Relaxed structures: P63/mmc Zr(10-10) on P4/nmm Ta2Se(001)

2 cells of Zr(10-10) on 3 of Ta2Se(001), with [1-210] along [100]; the film is strained by +4.0% and −1.8% in the plane and −1.2% along its normal. The learned potential PET-MAD placed the film on the substrate, for up to three pairs of terminations. DFT then relaxed up to 6 Å on each side of the interface, with the rest of the substrate held and the rest of the film rigid, and the same atoms of each slab alone.

The interface (Se12Ta24Zr20), relaxed in r2SCAN+rVV10:
56
Lattice="3.3664 0 0 0 10.0992 0 0 0 44.8" pbc="T T F"
Se 3.364 1.685 7.12
Se 3.364 5.052 7.12
Se 3.364 8.418 7.12
Ta 1.68 3.363 8.329
Ta 1.68 6.73 8.329
Ta 1.68 10.096 8.329
Ta 0.001 1.684 9.931
Ta 0.001 5.05 9.931
Ta 0.001 8.416 9.931
Ta 1.683 0 11.45
Ta 1.683 3.366 11.45
Ta 1.683 6.733 11.45
Ta 0 1.683 13.077
Ta 0 5.05 13.077
Ta 0 8.416 13.077
Se 1.683 0 14.29
Se 1.683 3.366 14.29
Se 1.683 6.733 14.29
Se 0 1.683 17.067
Se 0 5.05 17.067
Se 0 8.416 17.067
Ta 1.683 0 18.28
Ta 1.683 3.366 18.28
Ta 1.683 6.733 18.28
Ta 0 1.683 19.907
Ta 0 5.05 19.907
Ta 0 8.416 19.907
Ta 1.683 3.347 21.434
Ta 1.683 6.752 21.434
Ta 1.683 10.098 21.457
Ta 3.365 5.047 23.02
Ta 3.365 1.743 23.12
Ta 3.365 8.357 23.127
Se 1.682 0.002 24.219
Se 1.682 3.45 24.33
Se 1.682 6.646 24.326
Zr 3.364 5.06 26.178
Zr 0 0.015 26.314
Zr 1.682 2.514 26.932
Zr 1.673 7.613 26.91
Zr 1.685 5.063 28.82
Zr 1.687 0.012 29.006
Zr 0.002 2.553 29.702
Zr 0 7.57 29.696
Zr 0.006 0.011 31.665
Zr 0.006 5.061 31.665
Zr 1.691 2.536 32.514
Zr 1.691 7.585 32.514
Zr 1.676 0.017 34.45
Zr 1.676 5.066 34.45
Zr 3.364 2.539 35.212
Zr 3.364 7.588 35.212
Zr 3.351 0.013 37.098
Zr 3.351 5.063 37.098
Zr 1.667 2.538 37.8
Zr 1.667 7.587 37.8

The strained slab of P63/mmc Zr(10-10) alone (Zr20), relaxed in r2SCAN+rVV10:
20
Lattice="3.3664 0 0 0 10.0992 0 0 0 25.6" pbc="T T F"
Zr 3.364 0.004 6.917
Zr 3.364 5.054 6.917
Zr 1.676 2.53 7.721
Zr 1.677 7.58 7.721
Zr 1.691 0.007 9.627
Zr 1.691 5.056 9.627
Zr 0.006 2.531 10.437
Zr 0.006 7.581 10.437
Zr 0.013 0.005 12.371
Zr 0.013 5.055 12.371
Zr 1.697 2.53 13.22
Zr 1.697 7.58 13.22
Zr 1.682 0.011 15.156
Zr 1.682 5.061 15.156
Zr 0.003 2.533 15.918
Zr 0.003 7.583 15.918
Zr 3.358 0.007 17.804
Zr 3.358 5.057 17.804
Zr 1.673 2.532 18.507
Zr 1.673 7.582 18.507
